Relaxed structures from a DFT study of the aqueous equilibrium [Nb(C6H6O7)(OH)3] ⇌ [Nb(C6H5O7)(OH)3]⁻ + H⁺; ligand, in any protonation state: citrate

They can include metastable forms and fragments. Learned potentials proposed many of the starting structures.

A dissolved species (6 C, 11 H, 1 Nb and 11 O atoms, singlet), relaxed in B3LYP-D4 in a continuum of water:
29
pbc="F F F"
Nb -0.353 -0.227 -2.061
O -0.187 0.472 -0.258
C -0.028 -0.291 0.91
C -1.041 0.149 1.97
C -2.484 0.054 1.548
O -3.288 0.734 2.362
O -2.907 -0.588 0.6
C 1.427 -0.144 1.454
C 1.898 1.284 1.337
O 1.64 2.174 2.123
O 2.64 1.49 0.238
C -0.2 -1.773 0.493
O -0.2 -1.932 -0.794
O -0.278 -2.68 1.316
H -0.832 1.183 2.281
H -0.929 -0.476 2.87
H 1.456 -0.445 2.508
H 2.1 -0.788 0.877
O -2.249 -0.265 -2.098
O -0.034 1.407 -2.988
O 0.004 -1.51 -3.44
O 1.949 -0.288 -1.872
H -4.218 0.616 2.086
H 2.895 2.431 0.17
H -2.707 -0.304 -1.23
H 0.752 1.968 -3.081
H 0.393 -2.393 -3.349
H 2.332 0.386 -1.272
H 2.449 -0.243 -2.702

A dissolved species (6 C, 9 H, 1 Nb and 10 O atoms, singlet), relaxed in B3LYP-D4 in a continuum of water:
26
pbc="F F F"
Nb 0.601 -2.025 -0.469
O -0.505 -0.399 -0.59
C -0.616 0.486 0.506
C -1.986 1.179 0.484
C -2.363 1.849 -0.825
O -3.037 2.864 -0.873
O -1.977 1.252 -1.949
C 0.539 1.504 0.45
C 1.897 0.876 0.305
O 2.106 -0.311 0.044
O 2.889 1.721 0.468
C -0.468 -0.387 1.778
O 0.075 -1.538 1.52
O -0.802 0 2.89
H -2.05 1.923 1.286
H -2.764 0.419 0.669
H 0.54 2.15 1.34
H 0.41 2.167 -0.423
O 1.355 -1.799 -2.2
O 1.92 -3.099 0.374
O -0.7 -3.344 -0.825
H -1.403 0.468 -1.73
H 3.749 1.274 0.332
H 1.82 -1.04 -2.587
H 2.347 -2.994 1.24
H -1.578 -3.198 -1.216

A dissolved species (6 C, 11 H, 1 Nb and 11 O atoms, singlet), relaxed in B3LYP-D4 in a continuum of water:
29
pbc="F F F"
Nb -0.331 -0.224 -2.167
O -0.243 0.433 -0.342
C -0.042 -0.349 0.805
C -1.072 0.015 1.876
C -2.511 -0.159 1.455
O -3.428 0.376 2.262
O -2.884 -0.77 0.468
C 1.41 -0.148 1.351
C 1.883 1.264 1.127
O 2.463 1.625 0.111
O 1.606 2.098 2.12
C -0.141 -1.827 0.351
O -0.11 -1.953 -0.939
O -0.19 -2.755 1.151
H -0.917 1.056 2.197
H -0.918 -0.615 2.768
H 1.443 -0.402 2.417
H 2.099 -0.803 0.804
O -2.224 -0.366 -2.232
O -0.097 1.449 -3.05
O 0.113 -1.45 -3.571
O 1.957 -0.149 -1.918
H -3.029 0.844 3.017
H 1.916 2.998 1.898
H -2.69 -0.438 -1.371
H 0.653 2.06 -3.106
H 0.542 -2.317 -3.498
H 2.474 -0.01 -2.727
H 2.269 0.516 -1.255

A dissolved species (6 C, 11 H, 1 Nb and 11 O atoms, singlet), relaxed in B3LYP-D4 in a continuum of water:
29
pbc="F F F"
Nb 1.091 1.018 1.577
O 0.577 0.01 -0.109
C -0.597 0.308 -0.828
C -1.334 -0.959 -1.279
C -1.957 -1.796 -0.195
O -1.757 -1.692 1.006
O -2.789 -2.708 -0.689
C -0.226 1.168 -2.067
C 0.864 0.578 -2.945
O 0.883 0.716 -4.157
O 1.847 -0.063 -2.324
C -1.475 1.19 0.09
O -0.831 1.633 1.135
O -2.639 1.461 -0.17
H -0.632 -1.611 -1.826
H -2.128 -0.698 -1.994
H 0.168 2.135 -1.712
H -1.108 1.369 -2.686
O 0.429 -1.059 2.458
O 2.036 2.347 1.005
O 0.795 1.487 3.438
O 2.886 -0.207 1.645
H -3.155 -3.252 0.035
H 1.619 -0.119 -1.345
H 0.192 -1.08 3.398
H -0.373 -1.344 1.955
H 1.129 2.334 3.775
H 2.816 -1.176 1.699
H 3.667 0.012 1.109

A dissolved species (6 C, 9 H, 1 Nb and 10 O atoms, singlet), relaxed in B3LYP-D4 in a continuum of water:
26
pbc="F F F"
Nb -0.19 2.004 0.313
O 0.726 0.321 0.095
C 0.047 -0.866 0.424
C 0.158 -1.043 1.951
C -0.119 0.198 2.802
O -0.291 1.372 2.217
O -0.162 0.101 4.02
C 0.648 -2.029 -0.354
C 0.583 -1.823 -1.85
O 0.072 -0.87 -2.42
O 1.152 -2.824 -2.517
C -1.444 -0.651 0.045
O -1.746 0.603 -0.08
O -2.235 -1.582 -0.064
H 1.19 -1.348 2.191
H -0.505 -1.845 2.308
H 0.134 -2.972 -0.113
H 1.704 -2.162 -0.072
O -0.253 1.932 -1.893
O -1.652 3.204 0.49
O 1.277 3.162 0.206
H 1.093 -2.66 -3.479
H -0.132 1 -2.197
H 2.162 3.241 -0.184
H 0.392 2.477 -2.375
H -2.61 3.058 0.534

A dissolved species (6 C, 11 H, 1 Nb and 11 O atoms, singlet), relaxed in B3LYP-D4 in a continuum of water:
29
pbc="F F F"
Nb 1.159 -0.463 1.064
O 0.424 0.327 -0.566
C -0.854 -0.076 -0.999
C -0.703 -1.416 -1.746
C 0.016 -2.517 -0.978
O 0.76 -2.19 0.056
O -0.073 -3.685 -1.341
C -1.463 0.987 -1.911
C -1.482 2.396 -1.371
O -1.497 3.381 -2.083
O -1.529 2.488 -0.034
C -1.698 -0.339 0.269
O -0.954 -0.529 1.315
O -2.921 -0.421 0.259
H -1.681 -1.804 -2.063
H -0.111 -1.235 -2.659
H -2.509 0.72 -2.137
H -0.924 1.011 -2.868
O 1.051 -0.946 2.923
O 2.73 0.6 0.763
O 2.964 -1.865 1.229
O 0.48 1.551 1.926
H -1.62 3.426 0.224
H 0.275 -0.778 3.48
H 2.678 1.527 0.479
H 3.655 -1.564 1.843
H 2.748 -2.778 1.487
H -0.105 2.004 1.287
H 1.181 2.185 2.151

A dissolved species (6 C, 9 H, 1 Nb and 10 O atoms, singlet), relaxed in B3LYP-D4 in a continuum of water:
26
pbc="F F F"
Nb -1.044 0.382 -2.251
O -0.658 -0.645 -0.29
C 0.585 -0.372 0.377
C 0.479 0.957 1.147
C -0.023 2.121 0.34
O -0.528 2.048 -0.784
O 0.098 3.273 0.954
C 0.943 -1.533 1.307
C -0.164 -1.895 2.268
O 0.269 -2.542 3.34
O -1.347 -1.657 2.07
C 1.622 -0.225 -0.763
O 1.099 0.066 -1.9
O 2.824 -0.344 -0.532
H 1.454 1.225 1.58
H -0.22 0.849 1.994
H 1.139 -2.437 0.706
H 1.863 -1.308 1.862
O -0.786 1.713 -3.608
O -1.093 -1.258 -3.261
O -2.707 0.483 -1.766
H -0.269 3.998 0.408
H -0.487 -2.81 3.899
H -1.338 -0.886 0.382
H -1.445 2.389 -3.834
H -0.266 -1.592 -3.646

A dissolved species (6 C, 11 H, 1 Nb and 11 O atoms, singlet), relaxed in B3LYP-D4 in a continuum of water:
29
pbc="F F F"
Nb 0.171 2.218 0.978
O 0.799 0.238 -0.121
C -0.111 -0.855 -0.283
C 0.441 -2.13 0.378
C 0.66 -2.094 1.867
O 0.005 -1.438 2.661
O 1.629 -2.918 2.251
C -0.304 -1.196 -1.771
C -0.936 -0.15 -2.649
O -1.693 0.732 -2.275
O -0.622 -0.322 -3.93
C -1.431 -0.383 0.379
O -1.407 0.796 0.894
O -2.408 -1.13 0.382
H 1.38 -2.412 -0.12
H -0.267 -2.957 0.2
H -0.954 -2.083 -1.85
H 0.666 -1.487 -2.199
O 1.967 2.741 0.575
O 0.587 1.247 2.57
O -0.554 3.711 1.922
O -0.554 2.682 -0.731
H 1.686 0.045 -0.467
H 1.699 -2.919 3.226
H -1.095 0.334 -4.479
H 2.314 2.831 -0.327
H 0.351 0.323 2.787
H -0.947 4.47 1.46
H -1.073 2.104 -1.327

A dissolved species (6 C, 13 H, 1 Nb and 12 O atoms, singlet), relaxed in B3LYP-D4 in a continuum of water:
32
pbc="F F F"
Nb -1.877 -0.2 -0.491
O -0.047 -0.853 -0.154
C 1.084 -0.031 -0.042
C 2.037 -0.542 1.04
C 1.557 -0.47 2.462
O 0.51 0.024 2.852
O 2.439 -0.995 3.308
C 1.804 -0.046 -1.427
C 2.944 0.932 -1.576
O 4.044 0.799 -1.07
O 2.634 1.974 -2.352
C 0.564 1.396 0.232
O -0.713 1.507 0.039
O 1.306 2.32 0.553
H 2.986 0.015 1.001
H 2.296 -1.589 0.819
H 2.209 -1.059 -1.569
H 1.05 0.149 -2.197
O -2.427 -2.011 -0.073
O -3.243 1.152 -0.227
O -3.914 -0.787 -1.777
O -1.424 -0.006 -2.349
O -1.977 -0.103 1.858
H 2.108 -0.921 4.224
H 3.4 2.576 -2.416
H -1.893 -2.525 0.554
H -3.022 1.95 0.277
H -4.183 -1.693 -1.551
H -4.644 -0.218 -1.479
H -2.138 0.194 -2.976
H -1.067 -0.064 2.243
H -2.402 -0.875 2.264

A dissolved species with 12 outer waters (6 C, 35 H, 1 Nb and 23 O atoms, singlet), relaxed in B3LYP-D4 in a continuum of water:
65
pbc="F F F"
Nb -0.733 -1.823 -0.115
O -0.623 -0.601 1.479
C -0.541 -1.055 2.806
C -1.657 -0.384 3.639
C -2.914 -0.328 2.802
O -3.304 0.887 2.485
O -3.489 -1.34 2.405
C 0.868 -0.783 3.423
C 1.362 0.581 3.022
O 1.168 1.593 3.686
O 1.988 0.59 1.855
C -0.685 -2.596 2.769
O -0.588 -3.081 1.568
O -0.818 -3.271 3.785
H -1.353 0.63 3.925
H -1.838 -0.973 4.55
H 0.805 -0.854 4.515
H 1.577 -1.534 3.049
O -2.627 -1.981 -0.174
O -0.517 -0.354 -1.311
O -0.277 -3.263 -1.218
O 1.538 -1.631 0.096
H -3.968 0.878 1.713
H 1.987 1.524 1.437
H -3.165 -1.728 0.607
H 0.195 0.342 -1.382
H 0.441 -3.606 -1.837
H 1.766 -0.885 0.689
H 1.983 -1.419 -0.769
O 4.002 -3.235 -2.158
H 4.154 -3.522 -1.245
H 3.729 -2.296 -2.085
O -0.989 2.1 0.995
H -1.581 2.373 1.713
H -0.838 1.137 1.167
O -0.023 0.919 -5.258
H -0.287 1.563 -4.56
H 0.776 1.296 -5.656
O 2.214 4.13 3.093
H 1.92 3.243 3.402
H 3.154 4.181 3.325
O -4.709 1.023 0.301
H -5.105 0.182 0.024
H -3.977 1.191 -0.343
O 1.458 -3.946 -3.048
H 2.38 -3.774 -2.739
H 1.22 -3.154 -3.571
O 0.452 -1.398 -3.845
H -0.061 -1.184 -3.041
H 0.323 -0.607 -4.424
O 1.33 1.566 -1.719
H 0.732 2.103 -2.288
H 1.538 2.123 -0.941
O -2.484 1.624 -1.271
H -2.004 1.96 -0.476
H -2.022 0.771 -1.418
O -0.722 2.662 -3.202
H -1.443 2.402 -2.579
H -0.874 3.596 -3.413
O 1.593 2.882 0.728
H 0.618 2.775 0.871
H 1.892 3.53 1.407
O 2.656 -0.807 -2.252
H 2.425 0.131 -2.078
H 1.974 -1.078 -2.912

A dissolved species with 12 outer waters (6 C, 35 H, 1 Nb and 23 O atoms, singlet), relaxed in B3LYP-D4 in a continuum of water:
65
pbc="F F F"
Nb 0.133 -0.815 -0.973
O 0.17 0.21 0.71
C 0.637 -0.261 1.952
C -0.411 0.025 3.035
C -1.793 -0.443 2.646
O -2.754 0.374 2.996
O -1.986 -1.512 2.061
C 2.001 0.41 2.325
C 1.991 1.852 1.887
O 1.573 2.771 2.581
O 2.432 2.026 0.65
C 0.92 -1.769 1.761
O 0.859 -2.144 0.531
O 1.235 -2.509 2.697
H -0.436 1.099 3.257
H -0.129 -0.501 3.962
H 2.154 0.344 3.409
H 2.82 -0.109 1.81
O -1.683 -1.391 -0.717
O -0.166 0.599 -2.189
O 0.723 -2.215 -2.125
O 2.284 -0.176 -1.03
H -3.687 0.049 2.722
H 2.042 2.873 0.218
H -1.99 -1.418 0.214
H 0.35 1.396 -2.507
H 1.257 -3.018 -1.847
H 2.441 0.614 -0.467
H 2.632 0.065 -1.941
O -4.458 -2.699 1.26
H -3.569 -2.433 1.571
H -4.383 -2.694 0.277
O 3.055 0.602 -3.44
H 2.508 1.415 -3.417
H 2.54 -0.044 -3.982
O 2.113 -4.369 -1.386
H 2.127 -4.513 -0.407
H 3.044 -4.284 -1.641
O -4.06 -2.553 -1.519
H -3.163 -2.165 -1.408
H -3.911 -3.421 -1.923
O -1.087 2.712 0.421
H -1.713 2.525 -0.314
H -0.673 1.841 0.603
O 1.245 2.719 -2.956
H 0.845 3.261 -3.653
H 1.286 3.294 -2.156
O -5.161 -0.33 2.354
H -5.527 0.29 1.705
H -5.062 -1.194 1.871
O 1.602 -1.411 -4.634
H 0.836 -1.135 -5.16
H 1.223 -1.736 -3.783
O 1.142 3.933 -0.486
H 0.262 3.565 -0.188
H 1.309 4.705 0.101
O 1.755 5.458 1.72
H 1.689 4.56 2.115
H 1.052 5.973 2.145
O 2.062 -4.87 1.346
H 1.799 -4.079 1.869
H 2.906 -5.157 1.726
O -2.637 1.884 -1.761
H -1.847 1.375 -2.044
H -2.769 2.548 -2.455

A dissolved species with 12 outer waters (6 C, 33 H, 1 Nb and 22 O atoms, singlet), relaxed in B3LYP-D4 in a continuum of water:
62
pbc="F F F"
Nb -0.678 -0.279 -0.782
O -2.132 1.061 -0.864
C -2.163 2.158 0.025
C -3.606 2.645 0.207
C -4.355 2.947 -1.079
O -5.183 3.838 -1.165
O -4.116 2.154 -2.119
C -1.243 3.286 -0.507
C 0.186 2.843 -0.701
O 0.492 1.679 -1.005
O 1.097 3.749 -0.524
C -1.573 1.631 1.353
O -0.79 0.615 1.174
O -1.794 2.165 2.439
H -3.634 3.537 0.844
H -4.181 1.851 0.714
H -1.27 4.156 0.162
H -1.616 3.608 -1.494
O -0.289 -0.45 -2.616
O 1 -0.938 -0.116
O -1.76 -1.78 -0.489
H -3.384 1.518 -1.89
H 2.039 3.297 -0.458
H 0.466 -0.036 -3.149
H 1.338 -1.007 0.832
H -1.507 -2.731 -0.786
O 3.283 2.549 -0.052
H 2.962 2.182 0.809
H 3.342 1.749 -0.629
O 2.011 1.457 2.167
H 2.261 0.512 2.266
H 1.147 1.391 1.722
O 3.044 -3.758 1.636
H 2.627 -3.775 0.742
H 3.999 -3.771 1.471
O 1.653 -3.539 -0.76
H 2.212 -3.58 -1.551
H 1.444 -2.582 -0.639
O -1.013 -4.074 -1.391
H -1.044 -3.792 -2.338
H -0.055 -4.035 -1.164
O -2.376 -1.978 2.294
H -2.75 -2.861 2.433
H -2.182 -1.934 1.333
O 3.175 0.168 -1.483
H 3.933 -0.435 -1.452
H 2.451 -0.282 -0.986
O -0.163 -1.486 3.927
H -0.182 -0.524 4.142
H -0.947 -1.642 3.351
O 1.783 0.597 -3.803
H 2.118 0.06 -4.538
H 2.413 0.445 -3.056
O 0.008 1.273 4.385
H 0.835 1.411 3.884
H -0.683 1.598 3.763
O -1.092 -2.847 -3.854
H -0.405 -3.095 -4.491
H -0.798 -1.983 -3.487
O 1.986 -1.303 2.287
H 2.431 -2.175 2.154
H 1.222 -1.458 2.905

A dissolved species with 12 outer waters (6 C, 33 H, 1 Nb and 22 O atoms, singlet), relaxed in B3LYP-D4 in a continuum of water:
62
pbc="F F F"
Nb -1.071 -0.711 -0.003
O -2.139 0.972 0.039
C -2.287 1.686 1.248
C -3.623 2.446 1.239
C -3.864 3.317 0.019
O -4.498 4.358 0.07
O -3.398 2.873 -1.144
C -1.094 2.644 1.436
C 0.255 1.978 1.325
O 0.413 0.827 0.883
O 1.256 2.699 1.715
C -2.276 0.627 2.377
O -1.786 -0.508 1.987
O -2.668 0.876 3.515
H -3.718 3.069 2.136
H -4.446 1.711 1.252
H -1.156 3.161 2.404
H -1.124 3.423 0.656
O -0.266 -0.172 -1.651
O 0.291 -1.882 0.667
O -2.283 -1.974 -0.597
H -2.872 2.037 -0.988
H 2.184 2.185 1.621
H -0.048 0.78 -1.906
H 1.198 -1.607 0.957
H -2.104 -2.788 -1.209
O 0.462 2.277 -2.228
H 0.059 2.651 -3.026
H 1.415 2.138 -2.452
O 3.102 1.597 -2.631
H 3.451 1.626 -3.535
H 2.982 0.636 -2.414
O 2.038 -3.288 -2.94
H 1.246 -2.91 -3.381
H 1.663 -3.736 -2.149
O 0.669 -4.255 -0.691
H 0.889 -4.982 -0.089
H 0.549 -3.455 -0.125
O -0.346 -2.026 -3.728
H -0.353 -1.283 -3.081
H -0.621 -1.65 -4.577
O 2.488 -0.872 -1.717
H 1.532 -0.662 -1.638
H 2.489 -1.743 -2.189
O 3.464 1.531 1.551
H 3.305 0.573 1.365
H 3.95 1.883 0.76
O -1.644 -3.893 -2.154
H -0.853 -4.208 -1.654
H -1.258 -3.324 -2.861
O 2.888 -1.103 0.949
H 3.539 -1.78 1.187
H 2.879 -1.072 -0.045
O 4.749 2.513 -0.634
H 4.183 2.241 -1.399
H 4.729 3.482 -0.636
O -2.663 -0.936 5.627
H -2.018 -0.618 6.276
H -2.641 -0.271 4.9
O -1.619 -2.763 3.741
H -1.621 -2.072 3.05
H -1.957 -2.273 4.521

A dissolved species (6 C, 8 H, 1 Nb and 10 O atoms, charge -1, singlet), relaxed in B3LYP-D4 in a continuum of water:
25
pbc="F F F"
Nb 1.487 -0.597 1.707
O -0.339 -0.367 1.053
C -0.58 -0.053 -0.298
C -0.392 1.464 -0.498
C 0.907 2.058 0.039
O 1.668 1.329 0.788
O 1.189 3.228 -0.248
C -2.019 -0.5 -0.639
C -2.629 -0.03 -1.949
O -1.926 -0.187 -3.058
O -3.756 0.443 -2
C 0.496 -0.825 -1.1
O 1.509 -1.175 -0.404
O 0.371 -1.048 -2.317
H -0.467 1.733 -1.562
H -1.217 1.98 0.022
H -2.669 -0.141 0.168
H -2.057 -1.603 -0.637
O 1.387 0.34 3.375
O 3.378 -0.778 1.473
O 1.155 -2.355 2.379
H -1 -0.559 -2.859
H 1.321 1.3 3.5
H 3.875 -0.828 0.642
H 0.308 -2.826 2.422

A dissolved species (6 C, 10 H, 1 Nb and 11 O atoms, charge -1, singlet), relaxed in B3LYP-D4 in a continuum of water:
28
pbc="F F F"
Nb -1.089 1.306 -1.858
O 0.326 0.653 -0.453
C 0.017 -0.115 0.68
C 0.611 0.614 1.915
C 0.691 -0.12 3.244
O 1.695 -0.065 3.943
O -0.368 -0.792 3.659
C 0.584 -1.552 0.514
C 2.038 -1.607 0.082
O 2.436 -0.668 -0.762
O 2.801 -2.492 0.442
C -1.523 -0.209 0.757
O -2.146 0.212 -0.271
O -2.084 -0.678 1.769
H 1.634 0.918 1.657
H 0.031 1.535 2.089
H 0.463 -2.147 1.427
H 0.018 -2.061 -0.283
O 0.333 1.837 -3.072
O -1.422 3.005 -0.997
O -2.503 1.074 -2.862
O -0.605 -0.878 -2.575
H -1.112 -0.789 2.962
H 1.674 0.007 -0.852
H 0.258 1.742 -4.034
H -2.241 3.498 -1.161
H -0.837 -1.074 -3.496
H 0.32 -1.155 -2.466

A dissolved species (6 C, 8 H, 1 Nb and 10 O atoms, charge -1, singlet), relaxed in B3LYP-D4 in a continuum of water:
25
pbc="F F F"
Nb -1.804 1.126 1.073
O -0.701 -0.026 -0.607
C 0.596 -0.502 -0.189
C 0.406 -1.836 0.541
C -0.527 -1.84 1.749
O -1.275 -0.815 1.949
O -0.543 -2.845 2.477
C 1.501 -0.713 -1.409
C 1.623 0.509 -2.281
O 0.718 1.322 -2.423
O 2.784 0.611 -2.909
C 1.19 0.559 0.78
O 0.315 1.335 1.322
O 2.399 0.6 1
H 1.386 -2.217 0.86
H 0.001 -2.565 -0.18
H 2.492 -1.055 -1.088
H 1.066 -1.507 -2.041
O -3.428 0.167 0.575
O -1.918 2.482 -0.009
O -2.201 1.861 2.811
H -0.543 0.609 -1.348
H 2.779 1.393 -3.496
H -3.992 0.537 -0.121
H -2.323 2.811 2.964

A dissolved species (6 C, 8 H, 1 Nb and 10 O atoms, charge -1, singlet), relaxed in B3LYP-D4 in a continuum of water:
25
pbc="F F F"
Nb 1.373 0.217 1.502
O 0.126 -0.772 0.299
C -0.526 -0.056 -0.733
C 0.418 0.068 -1.939
C 1.817 0.59 -1.634
O 2.185 0.721 -0.399
O 2.575 0.857 -2.574
C -1.816 -0.784 -1.14
C -2.78 -1.077 -0.007
O -3.992 -1.063 -0.141
O -2.242 -1.403 1.166
C -0.825 1.361 -0.166
O -1.66 2.105 -0.678
O -0.09 1.658 0.853
H -0.028 0.708 -2.715
H 0.544 -0.933 -2.383
H -2.347 -0.219 -1.915
H -1.535 -1.76 -1.57
O 0.328 -0.029 3.083
O 2.424 1.703 2.095
O 2.559 -1.25 1.719
H -1.248 -1.323 1.102
H -0.573 0.269 3.285
H 2.652 2.518 1.621
H 2.661 -2.103 1.269

A dissolved species (6 C, 8 H, 1 Nb and 10 O atoms, charge -1, singlet), relaxed in B3LYP-D4 in a continuum of water:
25
pbc="F F F"
Nb -1.245 0.633 -1.495
O 0.487 0.062 -0.682
C 0.489 -0.369 0.666
C 0.054 -1.842 0.732
C -1.23 -2.19 -0.011
O -1.768 -1.304 -0.788
O -1.716 -3.318 0.13
C 1.893 -0.204 1.266
C 2.492 1.183 1.15
O 2.212 1.866 0.043
O 3.233 1.662 1.992
C -0.56 0.506 1.41
O -1.414 1.053 0.608
O -0.566 0.618 2.634
H 0.852 -2.457 0.283
H -0.051 -2.167 1.777
H 2.575 -0.884 0.728
H 1.895 -0.499 2.322
O -3.147 0.846 -1.602
O -0.76 2.466 -1.737
O -0.784 -0.005 -3.222
H 1.572 1.338 -0.513
H -3.83 0.426 -1.058
H -0.605 3.152 -1.07
H -0.077 -0.574 -3.563

A dissolved species (6 C, 8 H, 1 Nb and 10 O atoms, charge -1, singlet), relaxed in B3LYP-D4 in a continuum of water:
25
pbc="F F F"
Nb -1.222 -1.854 1.034
O 0.129 -0.376 0.655
C 0.411 0.1 -0.643
C 1.839 -0.338 -1.053
C 2.921 -0.026 -0.033
O 4.07 0.24 -0.352
O 2.577 -0.109 1.244
C 0.286 1.628 -0.682
C -1.073 2.129 -0.268
O -2.108 1.494 -0.357
O -1.038 3.385 0.188
C -0.578 -0.578 -1.617
O -1.299 -1.494 -1.054
O -0.623 -0.285 -2.809
H 1.849 -1.435 -1.17
H 2.124 0.104 -2.015
H 1.052 2.091 -0.045
H 0.463 1.99 -1.709
O -1.006 -1.366 2.91
O -3.162 -1.982 0.964
O -0.499 -3.431 1.002
H 1.581 -0.285 1.291
H -1.945 3.685 0.393
H -1.137 -0.451 3.206
H -3.613 -2.839 0.919

A dissolved species (6 C, 10 H, 1 Nb and 11 O atoms, charge -1, singlet), relaxed in B3LYP-D4 in a continuum of water:
28
pbc="F F F"
Nb -0.934 -0.587 1.986
O -0.293 -0.585 0.065
C 0.176 0.562 -0.608
C 1.421 0.233 -1.438
C 2.611 -0.263 -0.662
O 3.561 -0.746 -1.463
O 2.747 -0.218 0.55
C -0.935 1.117 -1.542
C -1.585 0.092 -2.452
O -1.739 -1.13 -1.959
O -2.003 0.368 -3.566
C 0.441 1.654 0.458
O -0.075 1.386 1.608
O 1.044 2.691 0.175
H 1.752 1.132 -1.982
H 1.174 -0.516 -2.206
H -1.752 1.519 -0.92
H -0.55 1.939 -2.157
O -1.357 0.179 3.696
O -1.541 -2.422 2.169
O 0.893 -1.123 2.456
O -2.676 -0.035 1.248
H 4.333 -1.023 -0.932
H -1.274 -1.17 -1.065
H -1.215 1.091 3.993
H -0.923 -3.137 2.385
H 1.626 -0.907 1.847
H -2.926 -0.102 0.315

A dissolved species (6 C, 8 H, 1 Nb and 10 O atoms, charge -1, singlet), relaxed in B3LYP-D4 in a continuum of water:
25
pbc="F F F"
Nb -0.14 0.914 2.105
O -0.705 -0.437 0.83
C -0.074 -0.557 -0.425
C -0.682 0.483 -1.386
C -0.753 1.92 -0.871
O -0.475 2.161 0.366
O -1.088 2.812 -1.662
C -0.295 -2 -0.925
C 0.043 -2.32 -2.372
O 1.231 -1.963 -2.83
O -0.734 -2.931 -3.093
C 1.418 -0.232 -0.166
O 1.626 0.419 0.914
O 2.309 -0.568 -0.966
H -0.14 0.496 -2.342
H -1.717 0.174 -1.609
H -1.357 -2.233 -0.782
H 0.29 -2.688 -0.293
O 0.263 -0.316 3.512
O -1.856 1.495 2.719
O 0.996 2.343 2.68
H 1.75 -1.432 -2.137
H 0.837 -0.169 4.281
H -2.542 1.95 2.206
H 1.796 2.679 2.248

A dissolved species with 12 outer waters (6 C, 32 H, 1 Nb and 22 O atoms, charge -1, singlet), relaxed in B3LYP-D4 in a continuum of water:
61
pbc="F F F"
Nb 0.305 -0.043 1.846
O -1.385 0.542 1.051
C -1.571 0.545 -0.344
C -1.014 1.864 -0.91
C 0.372 2.246 -0.411
O 1.021 1.427 0.343
O 0.842 3.342 -0.766
C -3.086 0.404 -0.618
C -3.588 0.664 -2.025
O -2.957 0.125 -3.041
O -4.602 1.335 -2.224
C -0.771 -0.662 -0.893
O 0.039 -1.182 -0.063
O -0.912 -1.049 -2.072
H -0.973 1.839 -2.01
H -1.7 2.68 -0.635
H -3.602 1.104 0.05
H -3.406 -0.615 -0.347
O 0.543 1.275 3.159
O 2.065 -0.741 1.635
O -0.433 -1.481 2.851
H -2.124 -0.384 -2.742
H 1.272 1.98 3.213
H 2.495 -1.002 0.767
H -0.04 -2.407 2.873
O 0.564 -3.925 2.721
H 1.354 -4.046 3.269
H 0.895 -3.901 1.789
O -5.574 1.613 -4.838
H -5.235 1.519 -3.921
H -6.375 2.151 -4.749
O 1.358 -3.604 0.091
H 0.86 -2.768 -0.066
H 2.278 -3.306 0.175
O 3.829 1.512 -0.104
H 2.859 1.56 0.045
H 4.177 1.304 0.787
O 1.774 -1.721 -2.901
H 1.761 -2.705 -2.888
H 0.849 -1.477 -2.7
O 4.152 0.768 2.627
H 4.809 0.274 3.139
H 3.432 0.129 2.412
O 2.885 4.248 0.831
H 3.611 3.67 0.539
H 2.134 3.954 0.258
O 1.546 -4.49 -2.544
H 2.356 -5.012 -2.642
H 1.471 -4.313 -1.577
O -5.976 2.673 -0.183
H -6.728 3.092 -0.627
H -5.498 2.199 -0.899
O -3.056 -2.198 2.109
H -3.284 -2.902 2.733
H -2.153 -1.918 2.376
O 2.548 2.941 3.258
H 2.606 3.461 2.418
H 3.231 2.241 3.149
O 3.344 -1.214 -0.652
H 2.77 -1.34 -1.446
H 3.635 -0.276 -0.675

A dissolved species with 12 outer waters (6 C, 32 H, 1 Nb and 22 O atoms, charge -1, singlet), relaxed in B3LYP-D4 in a continuum of water:
61
pbc="F F F"
Nb 0 -0.771 0.574
O -1.687 -0.263 -0.282
C -1.776 -0.12 -1.682
C -1.251 1.276 -2.076
C 0.175 1.581 -1.636
O 0.662 0.953 -0.622
O 0.824 2.44 -2.257
C -3.251 -0.318 -2.085
C -3.667 0.056 -3.496
O -2.94 -0.374 -4.506
O -4.683 0.709 -3.712
C -0.835 -1.195 -2.271
O 0.004 -1.666 -1.443
O -0.883 -1.513 -3.478
H -1.312 1.428 -3.161
H -1.905 2.025 -1.598
H -3.859 0.279 -1.395
H -3.522 -1.377 -1.936
O -0.079 0.381 2.053
O 1.86 -1.224 0.435
O -0.55 -2.399 1.417
H -2.108 -0.868 -4.191
H 0.147 1.363 2.209
H 2.382 -1.159 -0.43
H 0.144 -3.082 1.614
O -3.831 -0.18 1.591
H -3.154 -0.149 0.886
H -3.433 -0.775 2.263
O 2.759 2.195 0.761
H 3.168 1.48 1.295
H 2.058 1.735 0.244
O 1.635 -0.314 4.233
H 2.438 -0.294 3.666
H 0.916 -0.219 3.577
O 3.565 -0.079 2.232
H 4.449 -0.474 2.188
H 3.011 -0.589 1.591
O -2.52 -1.976 3.343
H -2.092 -1.505 4.074
H -1.789 -2.177 2.715
O 3.239 -0.956 -1.785
H 2.743 -1.268 -2.578
H 3.355 0.016 -1.912
O 1.503 2.309 5.066
H 2.395 2.625 5.276
H 1.611 1.346 4.861
O 3.545 1.817 -2.019
H 3.655 2.017 -1.07
H 2.611 2.09 -2.179
O 1.75 -3.833 1.646
H 2.093 -3.012 1.236
H 2.132 -3.844 2.538
O 0.665 2.824 2.487
H 0.991 2.758 3.418
H 1.476 2.775 1.929
O 1.89 -1.927 -4.032
H 0.918 -1.838 -3.938
H 2.108 -1.441 -4.842
O -6.22 1.822 -1.645
H -5.864 1.463 -0.818
H -5.666 1.413 -2.346
